Relaxed point defects in InSiAsO6 (P-31c)

Each is one defect in a periodic cell, named by the atoms that it adds and removes. Nearby atoms may have rearranged, and its site needn't be the most stable one. Unless it was free, the lattice is the bulk crystal's, which may come from another functional.

One O vacancy (As14In14O83Si14), relaxed in HSE06:
125
Lattice="-2.3662 4.0984 9.1925 7.0987 -4.0984 9.1925 11.8312 4.0984 0" pbc="T T T"
O 1.753 -0.039 1.314
O 3.896 1.521 1.296
O 6.211 2.614 1.311
As 2.42 1.326 2.298
As 7.104 1.382 2.296
Si 4.746 2.739 2.301
Si 9.473 2.746 2.289
O 3.023 -0.062 3.27
O 5.595 1.542 3.288
O 10.31 1.519 3.273
O 3.281 2.57 3.286
O 8.002 2.63 3.272
O 12.728 2.566 3.279
O 10.11 4.095 3.267
O 0.91 1.402 3.36
In 4.75 -0.002 4.595
In 11.817 4.022 4.627
In 7.099 4.101 4.59
O 3.878 -1.525 5.915
O 1.742 0.01 5.897
O 6.472 0.016 5.927
O 11.2 0.004 5.898
O 3.833 1.487 5.904
O 8.57 1.466 5.907
O 13.294 1.485 5.895
O 10.967 2.545 5.896
O 1.51 2.57 5.911
O 6.24 2.562 5.902
O 4.104 4.117 5.894
O 8.844 4.112 5.887
O 10.933 5.591 5.895
As 7.093 -1.364 6.921
Si 11.82 1.347 6.886
Si 2.352 1.361 6.881
Si 7.1 1.361 6.892
Si 16.553 1.364 6.903
As -0.008 2.724 6.89
As 4.725 2.73 6.881
As 9.45 2.713 6.883
As 14.185 2.719 6.881
Si 9.461 5.457 6.878
O 7.988 -2.601 7.903
O 5.571 -1.519 7.911
O 10.315 -1.536 7.889
O 2.959 0.019 7.871
O 7.694 0.02 7.924
O 12.447 0.014 7.871
O 0.884 1.485 7.872
O 5.62 1.495 7.881
O 10.359 1.489 7.868
O 15.081 1.498 7.882
O 3.214 2.562 7.873
O 7.938 2.575 7.863
O 12.674 2.562 7.865
O 0.615 4.113 7.884
O 5.343 4.122 7.863
O 10.081 4.109 7.858
O 7.989 5.592 7.862
O 10.311 6.661 7.877
In 4.663 0.031 9.147
In 9.495 -0.014 9.191
In 14.199 -0.007 9.187
In 2.373 4.084 9.184
In 7.085 4.109 9.185
In 11.822 4.085 9.182
In 9.466 8.194 9.195
O 8.674 1.506 10.407
O 6.296 -2.487 10.534
O 11.23 -0.033 10.501
O 15.978 0.006 10.483
O 3.878 1.53 10.486
O 13.364 1.525 10.502
O 1.463 2.577 10.486
O 10.954 2.601 10.5
O 15.701 2.634 10.499
O 6.152 2.691 10.464
O 4.084 4.1 10.515
O 8.837 4.066 10.478
O 13.586 4.067 10.493
O 10.974 5.602 10.496
O 6.244 5.653 10.494
O 8.579 6.702 10.5
O 8.558 -1.516 10.569
As 7.005 1.238 11.293
Si 9.422 2.681 11.449
As 2.366 1.364 11.483
As 11.834 1.371 11.484
As 16.579 1.39 11.479
Si -0.003 2.701 11.482
Si 14.201 2.74 11.487
Si 4.738 2.751 11.488
As 9.457 5.435 11.481
Si 7.201 -1.5 11.7
O 7.94 2.494 12.372
O 5.646 -1.459 12.472
O 7.738 -0.131 12.532
O 12.457 -0.016 12.478
O 10.313 1.507 12.455
O 15.07 1.539 12.461
O 5.534 1.55 12.473
O 3.242 2.609 12.46
O 12.734 2.597 12.475
O 10.043 4.036 12.469
O 5.34 4.098 12.485
O 14.82 4.078 12.472
O 12.678 5.599 12.466
In 7.114 4.011 13.729
In 9.46 0.004 13.776
In 4.736 0.059 13.786
In 11.811 4.082 13.77
O 6.465 0.024 15.114
O 3.827 1.511 15.126
O 8.558 1.496 15.1
O 13.3 1.499 15.086
O 6.238 2.57 15.123
O 10.973 2.564 15.089
O 15.713 2.582 15.088
O 13.57 4.126 15.1
Si 7.092 1.357 16.096
Si 11.829 1.362 16.074
As 9.46 2.72 16.08
As 14.199 2.733 16.073
O 10.357 1.492 17.063
O 12.681 2.571 17.061
O 14.815 4.123 17.076
